Relaxed structures from a DFT study of Au on W's site in free-standing monolayer 2H-WSe2

They can include metastable forms and reference structures, such as a clean host or a free molecule. Learned potentials proposed many of the starting structures, and made any amorphous part.

A slab (AuSe72W35, charge +1, net moment 2 μB), relaxed in r2SCAN+rVV10:
108
Lattice="19.7951 0 0 -9.8975 17.143 0 0 0 19" pbc="T T F"
Se 0 2.077 7.687
Se 3.327 1.893 7.817
Se 6.616 1.899 7.83
Se 9.898 1.907 7.828
Se 13.179 1.899 7.829
Se 16.469 1.894 7.816
Se -1.674 4.836 7.766
Se 1.674 4.836 7.766
Se 4.965 4.775 7.817
Se 8.254 4.768 7.831
Se 11.541 4.768 7.831
Se 14.83 4.775 7.817
Se -3.31 7.641 7.823
Se 3.311 7.641 7.823
Se 6.609 7.63 7.838
Se 9.898 7.63 7.85
Se 13.187 7.63 7.838
Se 0 7.651 7.811
Se -1.65 10.485 7.834
Se 1.65 10.485 7.834
Se 0 13.33 7.839
Se -4.895 16.15 7.83
Se 4.895 16.15 7.829
Se -1.637 16.185 7.839
Se 1.638 16.185 7.838
Se -4.952 10.478 7.854
Se 4.952 10.478 7.854
Se 8.258 10.489 7.876
Se 11.537 10.489 7.876
Se -6.576 13.317 7.872
Se -3.29 13.325 7.861
Se 3.291 13.325 7.86
Se 6.576 13.317 7.872
Se 9.898 13.37 7.958
Se -8.182 16.21 8.007
Se 8.183 16.21 8.007
W -1.666 2.932 9.393
W 1.667 2.933 9.394
W 0 5.729 9.45
W 3.471 0.005 9.547
W 9.898 0.007 9.502
W 16.325 0.005 9.546
W 4.964 2.87 9.482
W 8.255 2.86 9.497
W 11.541 2.86 9.496
W 14.831 2.87 9.481
W -3.306 5.733 9.478
W 3.307 5.732 9.478
W 6.604 5.721 9.496
W 9.898 5.716 9.503
W 13.192 5.721 9.495
W -1.652 8.578 9.491
W 1.652 8.578 9.491
W 4.953 8.567 9.506
W 8.246 8.571 9.522
W 11.549 8.571 9.521
W 14.843 8.567 9.506
W -6.588 11.417 9.541
W -3.289 11.417 9.517
W 0 11.427 9.506
W 3.29 11.417 9.517
W 6.589 11.417 9.541
W -4.928 14.272 9.543
W -1.635 14.285 9.513
W 1.635 14.285 9.513
W 4.928 14.272 9.543
W -3.279 17.136 9.509
W 3.28 17.136 9.509
W 9.898 11.42 9.564
W -8.137 14.224 9.612
W 8.137 14.224 9.612
Au 9.898 16.578 9.771
Se 0 1.866 10.992
Se 3.279 1.956 11.125
Se 16.516 1.956 11.125
Se -1.64 4.77 11.121
Se 1.641 4.77 11.121
Se 0 7.61 11.143
Se 6.604 1.918 11.161
Se 9.898 1.913 11.168
Se 13.191 1.918 11.161
Se 4.949 4.77 11.152
Se 8.248 4.763 11.164
Se 11.548 4.763 11.164
Se 14.846 4.77 11.152
Se -3.293 7.614 11.161
Se 3.293 7.614 11.161
Se 6.595 7.609 11.177
Se 9.898 7.608 11.18
Se 13.201 7.608 11.177
Se -4.928 10.45 11.188
Se 4.928 10.45 11.188
Se -1.639 10.462 11.175
Se 1.639 10.462 11.175
Se 8.239 10.453 11.209
Se 11.556 10.453 11.209
Se -3.263 13.315 11.188
Se 0 13.324 11.181
Se 3.263 13.315 11.188
Se 9.898 13.317 11.245
Se -4.854 16.169 11.239
Se -1.628 16.194 11.176
Se 1.629 16.194 11.176
Se 4.855 16.17 11.238
Se -6.514 13.265 11.255
Se 6.514 13.265 11.255
Se -8.003 16.115 11.313
Se 8.004 16.115 11.312

A slab (AuSe72W35, charge +1), relaxed in r2SCAN+rVV10:
108
Lattice="19.7951 0 0 -9.8975 17.143 0 0 0 19" pbc="T T F"
Se 6.55 13.271 7.736
Se 8.109 16.107 7.665
Se 4.87 16.179 7.736
Se 9.885 1.909 7.81
Se 13.176 1.912 7.779
Se 16.498 1.944 7.772
Se -1.637 4.826 7.816
Se 8.242 4.758 7.82
Se 11.543 4.766 7.801
Se 14.844 4.777 7.801
Se -3.3 7.631 7.813
Se 0.004 7.631 7.834
Se 3.301 7.619 7.826
Se 6.596 7.605 7.809
Se 9.899 7.611 7.8
Se 13.198 7.619 7.799
Se -4.941 10.471 7.812
Se -1.65 10.477 7.812
Se 1.64 10.471 7.806
Se 4.933 10.456 7.788
Se 8.242 10.452 7.778
Se 11.561 10.464 7.801
Se -6.542 13.314 7.815
Se -3.29 13.332 7.834
Se -0.01 13.329 7.806
Se 3.268 13.316 7.773
Se 9.929 13.306 7.766
Se -1.651 16.194 7.826
Se 1.624 16.188 7.79
Se 6.584 1.91 7.852
Se 4.946 4.748 7.852
Se 1.661 4.793 7.852
Se -4.922 16.187 7.851
Se 3.269 1.889 7.95
Se -0.033 1.961 7.998
Se -8.234 16.138 8.003
W 6.554 17.123 9.348
W 13.174 0.003 9.442
W 14.83 2.852 9.446
W 6.588 11.407 9.441
W 9.886 11.413 9.444
W 8.216 14.245 9.352
W 4.928 14.274 9.412
W 6.622 0 9.515
W 9.903 0.004 9.476
W 4.964 2.867 9.545
W 8.254 2.859 9.494
W 11.546 2.859 9.464
W 18.052 2.976 9.515
W -3.303 5.73 9.48
W 0.01 5.744 9.521
W 3.312 5.738 9.516
W 6.603 5.718 9.494
W 9.899 5.715 9.473
W 13.194 5.72 9.468
W -1.655 8.585 9.487
W 1.656 8.586 9.49
W 4.955 8.576 9.476
W 8.249 8.567 9.464
W 11.551 8.564 9.467
W 14.838 8.568 9.476
W -6.588 11.418 9.48
W -3.293 11.419 9.486
W -0.001 11.43 9.478
W 3.296 11.428 9.459
W 11.592 14.143 9.509
W -4.923 14.282 9.519
W -1.635 14.285 9.49
W 1.647 14.283 9.459
W 1.651 2.997 9.606
W -6.483 17.075 9.603
Au 0.531 0.318 9.772
Se 8.313 16.223 10.922
Se 9.915 1.907 11.146
Se 13.193 1.899 11.122
Se 16.47 1.864 11.096
Se 14.833 4.75 11.129
Se 11.55 4.762 11.134
Se -3.313 7.631 11.147
Se 6.609 7.633 11.146
Se 9.899 7.62 11.135
Se 13.19 7.615 11.142
Se -4.947 10.461 11.147
Se 1.658 10.496 11.145
Se 4.952 10.489 11.129
Se 8.24 10.473 11.12
Se 11.531 10.468 11.129
Se 0.019 13.333 11.145
Se 3.31 13.339 11.113
Se 6.595 13.34 11.073
Se 9.847 13.321 11.098
Se 1.662 16.187 11.129
Se 4.956 16.184 11.073
Se 3.326 1.92 11.231
Se 6.632 1.911 11.185
Se -1.674 4.839 11.199
Se 4.971 4.789 11.185
Se 8.263 4.77 11.153
Se 1.678 4.889 11.237
Se -0.002 7.664 11.164
Se 3.316 7.659 11.162
Se -1.644 10.482 11.155
Se -6.553 13.28 11.197
Se -3.266 13.311 11.163
Se -4.832 16.153 11.235
Se -1.609 16.186 11.162
Se -0.036 2.201 11.335
Se -8.025 16.017 11.326

A slab (AuSe72W35, charge +1, net moment 4 μB), relaxed in r2SCAN+rVV10:
108
Lattice="19.7951 0 0 -9.8975 17.143 0 0 0 19" pbc="T T F"
Se 3.306 1.917 7.849
Se 6.61 1.909 7.834
Se 9.898 1.909 7.83
Se 13.186 1.909 7.835
Se 16.489 1.917 7.85
Se -1.652 4.823 7.799
Se 1.652 4.824 7.799
Se 4.956 4.773 7.834
Se 8.251 4.764 7.835
Se 11.545 4.764 7.835
Se 14.839 4.773 7.835
Se -3.303 7.628 7.833
Se 0 7.638 7.838
Se 3.303 7.628 7.833
Se 6.601 7.617 7.83
Se 9.898 7.616 7.834
Se 13.195 7.617 7.831
Se -4.939 10.463 7.832
Se -1.645 10.475 7.83
Se 1.645 10.476 7.83
Se 4.939 10.463 7.832
Se 8.245 10.464 7.833
Se 11.551 10.464 7.833
Se -6.543 13.289 7.805
Se -3.277 13.319 7.836
Se 0 13.328 7.829
Se 3.277 13.319 7.836
Se 6.543 13.289 7.804
Se 9.898 13.317 7.846
Se -8.101 16.145 7.836
Se 8.102 16.146 7.835
Se -4.881 16.159 7.796
Se -1.635 16.19 7.833
Se 1.636 16.19 7.833
Se 4.881 16.159 7.796
Se 0 1.974 7.931
W 9.898 0.008 9.501
W 4.965 2.87 9.5
W 8.255 2.858 9.501
W 11.54 2.858 9.501
W 14.83 2.87 9.501
W -1.7 2.99 9.501
W 1.7 2.99 9.501
W -3.298 5.729 9.502
W 0 5.729 9.501
W 3.299 5.729 9.501
W 6.603 5.72 9.501
W 9.898 5.714 9.501
W 13.193 5.72 9.501
W -1.654 8.581 9.501
W 1.655 8.581 9.501
W 4.953 8.567 9.5
W 8.246 8.565 9.5
W 11.549 8.565 9.5
W 14.842 8.567 9.501
W -6.583 11.415 9.5
W -3.29 11.416 9.501
W 0 11.427 9.501
W 3.29 11.416 9.5
W 6.584 11.415 9.499
W 9.898 11.409 9.498
W -8.154 14.184 9.497
W 8.154 14.184 9.496
W -4.927 14.273 9.499
W -1.636 14.284 9.5
W 1.636 14.283 9.5
W 4.927 14.273 9.499
Au 9.898 16.613 9.492
W -6.44 17.133 9.499
W -3.285 17.137 9.5
W 3.286 17.137 9.5
W 6.441 17.133 9.499
Se 0.001 1.975 11.072
Se 9.897 13.32 11.147
Se 3.307 1.915 11.151
Se 6.61 1.909 11.166
Se 9.898 1.909 11.171
Se 13.186 1.909 11.167
Se 16.489 1.915 11.151
Se -1.652 4.823 11.204
Se 1.653 4.823 11.203
Se 4.957 4.772 11.167
Se 8.251 4.764 11.167
Se 11.545 4.764 11.167
Se 14.839 4.772 11.168
Se -3.303 7.629 11.17
Se 0 7.638 11.164
Se 3.304 7.629 11.169
Se 6.601 7.618 11.17
Se 9.898 7.616 11.167
Se 13.194 7.618 11.171
Se -4.94 10.464 11.169
Se -1.645 10.476 11.172
Se 1.645 10.476 11.172
Se 4.94 10.464 11.168
Se 8.245 10.465 11.165
Se 11.55 10.465 11.166
Se -6.545 13.291 11.193
Se -3.278 13.32 11.164
Se 0 13.328 11.172
Se 3.278 13.32 11.164
Se 6.546 13.291 11.192
Se -8.108 16.15 11.153
Se 8.109 16.149 11.153
Se -4.882 16.159 11.202
Se -1.636 16.19 11.167
Se 1.636 16.19 11.167
Se 4.883 16.158 11.202

A slab (AuSe72W35, charge +2, net moment 1 μB), relaxed in HSE06:
108
Lattice="19.7233 0 0 -9.8616 17.0809 0 0 0 19" pbc="T T F"
Se 0.016 2.112 7.68
Se 3.333 1.899 7.807
Se 6.602 1.894 7.829
Se 9.87 1.898 7.828
Se 13.149 1.891 7.834
Se 16.441 1.85 7.828
Se 8.233 4.749 7.831
Se 11.508 4.745 7.836
Se -1.67 4.848 7.756
Se 1.677 4.834 7.76
Se 4.957 4.765 7.811
Se 14.785 4.75 7.814
Se -3.301 7.618 7.828
Se 0 7.635 7.809
Se 3.301 7.62 7.818
Se 6.59 7.6 7.837
Se 13.142 7.597 7.841
Se 1.639 10.45 7.836
Se -1.65 10.453 7.837
Se -0.007 13.285 7.842
Se -4.895 16.1 7.835
Se -1.637 16.129 7.842
Se 1.631 16.126 7.846
Se 4.872 16.076 7.84
Se 9.867 7.596 7.851
Se -4.94 10.443 7.859
Se 4.929 10.432 7.854
Se 8.227 10.44 7.877
Se 11.496 10.443 7.879
Se 6.535 13.242 7.874
Se -6.561 13.27 7.872
Se -3.288 13.282 7.864
Se 3.269 13.27 7.862
Se 9.855 13.303 7.958
Se 8.114 16.079 7.983
Se -8.193 16.16 8.01
W -1.606 2.95 9.368
W 1.695 2.939 9.394
W 0 5.719 9.444
W 3.43 0.027 9.537
W 9.859 0.011 9.503
W 8.235 2.849 9.495
W 11.509 2.842 9.497
W 4.957 2.868 9.476
W 14.802 2.856 9.478
W -3.295 5.706 9.476
W 3.303 5.72 9.47
W 6.587 5.699 9.491
W 9.868 5.691 9.502
W 13.157 5.693 9.496
W 1.647 8.548 9.488
W 4.935 8.531 9.503
W 8.22 8.533 9.521
W 11.511 8.532 9.523
W 14.785 8.537 9.508
W -1.644 8.552 9.49
W -6.571 11.379 9.542
W -3.284 11.38 9.518
W -0.006 11.388 9.507
W 3.274 11.371 9.517
W 6.559 11.358 9.542
W -4.926 14.226 9.541
W -1.636 14.237 9.514
W 1.624 14.229 9.515
W 4.901 14.205 9.545
W -3.275 17.079 9.508
W 3.277 17.073 9.511
W 9.859 11.366 9.565
W 8.095 14.139 9.613
W -8.121 14.175 9.604
W 6.419 17.037 9.556
Au 9.801 16.548 9.761
Se 0.027 1.9 10.98
Se 16.496 1.919 11.104
Se 3.29 1.962 11.125
Se -1.628 4.76 11.114
Se 1.646 4.772 11.115
Se 4.938 4.76 11.145
Se 0.002 7.588 11.139
Se 6.587 1.916 11.156
Se 9.868 1.906 11.168
Se 13.163 1.912 11.156
Se 8.224 4.744 11.161
Se 11.513 4.741 11.16
Se 14.805 4.743 11.152
Se -3.281 7.588 11.155
Se 3.283 7.588 11.156
Se 6.573 7.576 11.173
Se 9.865 7.574 11.18
Se 13.157 7.575 11.177
Se -4.916 10.415 11.187
Se -1.639 10.428 11.173
Se 1.628 10.423 11.172
Se 4.904 10.4 11.187
Se 8.208 10.403 11.208
Se 11.515 10.408 11.208
Se -3.263 13.274 11.185
Se -0.008 13.278 11.181
Se 3.24 13.258 11.19
Se 9.86 13.254 11.241
Se -4.863 16.123 11.226
Se -1.631 16.14 11.173
Se 1.621 16.136 11.172
Se 4.823 16.095 11.235
Se -6.503 13.226 11.252
Se 6.474 13.189 11.257
Se 7.949 16 11.32
Se -8.019 16.075 11.28

A slab (AuSe72W35, charge +2, net moment 3 μB), relaxed in HSE06:
108
Lattice="19.7233 0 0 -9.8616 17.0809 0 0 0 19" pbc="T T F"
Se 6.577 1.899 7.834
Se 9.856 1.9 7.832
Se 13.127 1.902 7.838
Se 16.398 1.912 7.842
Se -0.049 2.058 7.847
Se 4.934 4.746 7.834
Se 8.215 4.743 7.838
Se 11.496 4.745 7.836
Se -1.657 4.824 7.801
Se 1.652 4.82 7.805
Se 14.775 4.76 7.836
Se -3.295 7.607 7.834
Se 0 7.62 7.838
Se 3.295 7.607 7.837
Se 6.574 7.585 7.832
Se 9.858 7.583 7.836
Se 13.143 7.588 7.832
Se -4.921 10.423 7.834
Se -1.636 10.443 7.833
Se 1.647 10.446 7.833
Se 4.93 10.434 7.836
Se 8.211 10.417 7.837
Se 11.51 10.416 7.836
Se -6.513 13.234 7.802
Se 9.856 13.245 7.842
Se -3.262 13.271 7.839
Se 0.009 13.284 7.833
Se 3.285 13.284 7.844
Se 6.544 13.262 7.809
Se -8.104 16.009 7.848
Se -4.861 16.1 7.805
Se -1.626 16.13 7.838
Se 1.64 16.134 7.836
Se 4.896 16.117 7.81
Se 3.276 1.891 7.859
Se 8.193 16.117 7.933
W 9.866 0.008 9.501
W 16.319 0.009 9.503
Au 0.452 0.261 9.492
W 8.216 2.842 9.5
W 11.489 2.848 9.501
W 4.938 2.851 9.498
W 14.763 2.864 9.502
W 1.64 2.985 9.497
W 17.981 2.985 9.499
W -3.296 5.715 9.501
W 0.002 5.72 9.499
W 3.29 5.705 9.499
W 6.57 5.694 9.5
W 9.857 5.691 9.501
W 13.138 5.699 9.501
W 4.94 8.54 9.501
W 8.212 8.526 9.501
W 11.505 8.528 9.501
W 14.785 8.536 9.501
W -1.65 8.553 9.501
W 1.649 8.557 9.5
W -6.56 11.369 9.501
W -3.279 11.375 9.501
W 0.006 11.391 9.501
W 3.288 11.382 9.501
W 6.569 11.383 9.502
W 9.861 11.353 9.501
W 8.168 14.128 9.503
W 11.576 14.079 9.5
W -4.907 14.223 9.5
W -1.627 14.231 9.501
W 1.64 14.237 9.502
W 4.937 14.237 9.502
W -6.456 17.008 9.498
W -3.276 17.077 9.5
W 3.281 17.078 9.502
Se 3.275 1.89 11.136
Se -0.049 2.052 11.144
Se -8.11 16.013 11.145
Se 8.188 16.113 11.077
Se 6.575 1.9 11.165
Se 9.855 1.9 11.17
Se 13.127 1.902 11.166
Se 16.4 1.915 11.161
Se 4.933 4.744 11.165
Se 8.215 4.742 11.163
Se 11.496 4.746 11.166
Se -1.656 4.823 11.198
Se 1.651 4.818 11.193
Se 14.776 4.761 11.166
Se -3.295 7.607 11.167
Se 0 7.619 11.162
Se 3.294 7.605 11.163
Se 6.573 7.584 11.17
Se 9.858 7.583 11.166
Se 13.143 7.588 11.169
Se -4.921 10.423 11.167
Se -1.636 10.442 11.168
Se 1.647 10.446 11.169
Se 4.93 10.433 11.166
Se 8.211 10.417 11.165
Se 11.511 10.415 11.166
Se -6.513 13.235 11.199
Se 9.858 13.244 11.161
Se -3.263 13.271 11.163
Se 0.008 13.284 11.17
Se 3.284 13.283 11.16
Se 6.544 13.261 11.195
Se -4.863 16.102 11.193
Se -1.628 16.131 11.164
Se 1.639 16.134 11.167
Se 4.895 16.117 11.196

A slab (AuSe72W35, charge +2, net moment 1 μB), relaxed in HSE06:
108
Lattice="19.7233 0 0 -9.8616 17.0809 0 0 0 19" pbc="T T F"
Se -0.022 2.197 7.682
Se 1.675 4.879 7.744
Se -8.071 15.989 7.722
Se -4.846 16.099 7.75
Se 3.312 1.914 7.76
Se 6.604 1.903 7.794
Se 9.879 1.898 7.825
Se 13.155 1.887 7.85
Se 8.234 4.749 7.822
Se 11.512 4.738 7.842
Se 14.785 4.724 7.847
Se 4.955 4.77 7.793
Se -1.667 4.855 7.767
Se -3.304 7.608 7.831
Se -0.002 7.645 7.812
Se 3.304 7.633 7.814
Se 6.585 7.599 7.828
Se 9.864 7.585 7.841
Se 13.143 7.58 7.835
Se -4.933 10.422 7.829
Se -1.644 10.448 7.821
Se 4.929 10.442 7.844
Se 11.494 10.418 7.846
Se 1.646 10.458 7.83
Se -6.535 13.229 7.776
Se -3.268 13.268 7.817
Se 0.009 13.285 7.828
Se -1.618 16.129 7.815
Se 1.648 16.127 7.847
Se 16.446 1.836 7.896
Se 8.207 10.423 7.856
Se 3.288 13.284 7.861
Se 6.55 13.269 7.884
Se 9.806 13.25 7.875
Se 4.923 16.109 7.885
Se 8.231 16.109 8.023
Au 0.432 0.32 9.241
W 4.947 2.859 9.436
W -1.685 3.002 9.446
W 1.663 3.002 9.389
W -6.476 17.026 9.398
W 6.581 0 9.46
W 9.859 0.007 9.494
W 13.133 -0.001 9.526
W 8.226 2.845 9.479
W 11.508 2.839 9.506
W 14.787 2.833 9.524
W -3.287 5.705 9.492
W 0.008 5.733 9.457
W 3.303 5.721 9.46
W 6.58 5.695 9.48
W 9.865 5.688 9.5
W 13.154 5.692 9.506
W 4.939 8.54 9.497
W 8.218 8.525 9.51
W 11.51 8.524 9.507
W 14.78 8.536 9.5
W -1.651 8.559 9.488
W 1.649 8.559 9.484
W -6.569 11.377 9.494
W -3.288 11.379 9.488
W -0.006 11.391 9.495
W 3.28 11.38 9.513
W 6.557 11.359 9.529
W 9.854 11.353 9.525
W 11.55 14.096 9.464
W -4.924 14.233 9.461
W -1.638 14.234 9.484
W 1.631 14.228 9.511
W 8.161 14.143 9.605
W 4.906 14.219 9.555
W 6.501 16.997 9.631
Se 3.267 1.894 11.043
Se -0.006 2.015 11.019
Se -8.229 16.095 10.993
Se 6.563 1.903 11.122
Se 4.932 4.735 11.124
Se 1.66 4.801 11.129
Se 0.003 7.614 11.14
Se 3.29 7.596 11.147
Se -3.287 13.287 11.138
Se -4.913 16.127 11.131
Se -1.653 16.136 11.143
Se 9.851 1.899 11.161
Se 13.139 1.9 11.188
Se 16.478 1.916 11.173
Se 8.215 4.736 11.151
Se 11.505 4.741 11.167
Se 14.797 4.746 11.169
Se -1.626 4.822 11.162
Se -3.29 7.604 11.157
Se 6.573 7.573 11.164
Se 9.864 7.575 11.171
Se 13.151 7.583 11.175
Se -4.927 10.434 11.16
Se -1.649 10.444 11.16
Se 1.63 10.436 11.165
Se 4.912 10.412 11.182
Se 8.211 10.405 11.189
Se 11.519 10.416 11.172
Se 6.511 13.21 11.239
Se 9.881 13.245 11.193
Se -6.531 13.269 11.167
Se -0.018 13.283 11.165
Se 3.248 13.262 11.192
Se 1.612 16.129 11.174
Se 4.827 16.101 11.245
Se 8.038 16.011 11.318

A slab (AuSe72W35, charge +1, net moment 2 μB), relaxed in HSE06:
108
Lattice="19.7233 0 0 -9.8616 17.0809 0 0 0 19" pbc="T T F"
Se 0 2.08 7.691
Se 3.316 1.887 7.828
Se 6.593 1.892 7.838
Se 9.862 1.9 7.836
Se 13.131 1.892 7.839
Se 16.408 1.887 7.829
Se -1.668 4.82 7.774
Se 1.668 4.819 7.774
Se 4.947 4.758 7.825
Se 8.224 4.751 7.839
Se 11.5 4.751 7.839
Se 14.777 4.758 7.825
Se -3.298 7.614 7.831
Se 0 7.624 7.819
Se 3.298 7.614 7.83
Se 6.585 7.603 7.846
Se 13.139 7.603 7.846
Se -1.644 10.447 7.842
Se 1.644 10.447 7.842
Se 0 13.282 7.847
Se -4.877 16.091 7.839
Se -1.631 16.126 7.846
Se 1.631 16.126 7.846
Se 4.877 16.091 7.839
Se 9.862 7.603 7.858
Se -4.933 10.44 7.862
Se 4.933 10.439 7.862
Se 8.228 10.452 7.884
Se 11.496 10.452 7.884
Se -6.549 13.267 7.881
Se -3.278 13.276 7.868
Se 3.278 13.276 7.868
Se 6.548 13.267 7.88
Se 9.862 13.322 7.97
Se -8.157 16.148 8.019
Se 8.156 16.146 8.018
W -1.662 2.926 9.401
W 1.663 2.926 9.401
W 9.862 0.007 9.507
W 8.225 2.85 9.501
W 11.499 2.85 9.501
W 4.949 2.861 9.487
W 14.775 2.861 9.488
W -3.294 5.713 9.483
W 0 5.709 9.455
W 3.294 5.713 9.482
W 6.58 5.701 9.499
W 9.862 5.696 9.507
W 13.144 5.701 9.5
W -1.646 8.547 9.495
W 1.646 8.547 9.495
W 4.934 8.536 9.51
W 8.216 8.541 9.526
W 11.507 8.541 9.526
W 14.79 8.536 9.511
W -6.563 11.375 9.546
W -3.277 11.376 9.522
W 0 11.385 9.51
W 3.277 11.376 9.521
W 6.562 11.374 9.546
W -4.908 14.219 9.548
W -1.629 14.233 9.518
W 1.629 14.233 9.517
W 4.908 14.218 9.548
W -3.265 17.074 9.514
W 3.265 17.073 9.514
W 3.458 0.002 9.554
W 16.266 0.002 9.554
W 9.862 11.377 9.57
W -8.101 14.174 9.618
W 8.101 14.172 9.618
Au 9.861 16.523 9.777
Se 0.001 1.866 10.994
Se 3.269 1.953 11.127
Se 16.455 1.952 11.126
Se -1.635 4.755 11.124
Se 1.635 4.755 11.124
Se 0 7.583 11.144
Se 6.581 1.912 11.162
Se 9.862 1.907 11.169
Se 13.142 1.911 11.163
Se 8.218 4.746 11.165
Se 11.505 4.746 11.165
Se 4.932 4.754 11.153
Se 14.792 4.754 11.154
Se -3.281 7.587 11.162
Se 3.281 7.587 11.162
Se 6.57 7.581 11.177
Se 9.862 7.581 11.181
Se 13.153 7.581 11.178
Se -4.908 10.411 11.189
Se -1.633 10.424 11.176
Se 1.633 10.424 11.176
Se 4.908 10.411 11.189
Se 8.208 10.415 11.21
Se 11.515 10.416 11.211
Se -3.249 13.266 11.19
Se 0 13.275 11.182
Se 3.249 13.266 11.19
Se 9.861 13.268 11.246
Se -4.833 16.111 11.24
Se -1.621 16.135 11.177
Se 1.621 16.135 11.177
Se 4.834 16.11 11.24
Se -6.486 13.215 11.258
Se 6.485 13.214 11.258
Se -7.973 16.054 11.309
Se 7.974 16.052 11.308

A slab (AuSe72W35, charge +1), relaxed in HSE06:
108
Lattice="19.7233 0 0 -9.8616 17.0809 0 0 0 19" pbc="T T F"
Se -0.001 2.073 7.669
Se -1.675 4.82 7.744
Se 1.674 4.82 7.744
Se 3.325 1.881 7.778
Se 6.589 1.894 7.81
Se 9.861 1.899 7.807
Se 13.133 1.894 7.811
Se 16.397 1.882 7.778
Se 8.225 4.748 7.808
Se 11.498 4.748 7.808
Se 4.949 4.763 7.786
Se 14.774 4.764 7.786
Se -3.297 7.617 7.795
Se 0 7.628 7.779
Se 3.297 7.617 7.795
Se 6.585 7.602 7.817
Se 9.862 7.601 7.828
Se 13.138 7.603 7.817
Se -4.932 10.439 7.834
Se 4.933 10.439 7.833
Se -1.644 10.451 7.813
Se 1.644 10.451 7.812
Se -3.28 13.279 7.842
Se 0 13.287 7.82
Se 3.28 13.279 7.841
Se -4.887 16.093 7.827
Se -1.634 16.129 7.82
Se 1.635 16.129 7.82
Se 4.887 16.094 7.827
Se 8.23 10.45 7.86
Se 11.494 10.451 7.861
Se -6.552 13.261 7.861
Se 6.553 13.262 7.86
Se 9.862 13.321 7.965
Se -8.165 16.134 8.015
Se 8.167 16.137 8.017
W -1.657 2.895 9.357
W 1.656 2.896 9.356
W 4.936 2.868 9.45
W 0 5.72 9.416
W 3.302 5.716 9.445
W 16.421 5.716 9.446
W 3.43 0.031 9.52
W 9.862 0.009 9.481
W 16.293 0.032 9.52
W 8.225 2.849 9.472
W 11.498 2.849 9.472
W 14.787 2.868 9.451
W 6.578 5.697 9.467
W 9.861 5.694 9.477
W 13.144 5.697 9.468
W -1.642 8.545 9.462
W 1.642 8.546 9.461
W 4.93 8.535 9.48
W 8.217 8.537 9.498
W 11.507 8.537 9.499
W 14.793 8.535 9.48
W -6.56 11.367 9.522
W -3.277 11.377 9.494
W 0 11.389 9.481
W 3.278 11.377 9.493
W 6.56 11.367 9.521
W -4.911 14.211 9.526
W -1.63 14.235 9.491
W 1.631 14.235 9.491
W 4.911 14.212 9.526
W -3.272 17.076 9.486
W 3.272 17.076 9.486
W 9.862 11.369 9.552
W -8.091 14.165 9.614
W 8.093 14.165 9.613
Au 9.863 16.476 9.786
Se 0 1.835 10.923
Se 3.271 1.95 11.102
Se 6.572 1.918 11.129
Se 9.861 1.908 11.142
Se 13.151 1.918 11.13
Se 16.452 1.949 11.102
Se -1.637 4.747 11.074
Se 1.637 4.747 11.074
Se 8.217 4.745 11.135
Se 11.506 4.745 11.136
Se 4.929 4.756 11.122
Se 14.794 4.756 11.122
Se -3.276 7.585 11.13
Se 0 7.581 11.113
Se 3.277 7.585 11.129
Se 6.567 7.577 11.146
Se 13.156 7.577 11.147
Se -1.631 10.422 11.145
Se 1.632 10.422 11.145
Se -1.627 16.139 11.15
Se 1.627 16.139 11.15
Se 9.861 7.576 11.154
Se -4.903 10.404 11.163
Se 4.904 10.405 11.162
Se 8.205 10.406 11.187
Se 11.518 10.406 11.188
Se -6.475 13.197 11.242
Se 6.475 13.198 11.241
Se -3.247 13.267 11.166
Se 0 13.278 11.155
Se 3.248 13.267 11.165
Se 9.861 13.252 11.234
Se -4.857 16.119 11.2
Se 4.858 16.119 11.2
Se -7.944 16.016 11.331
Se 7.947 16.017 11.329
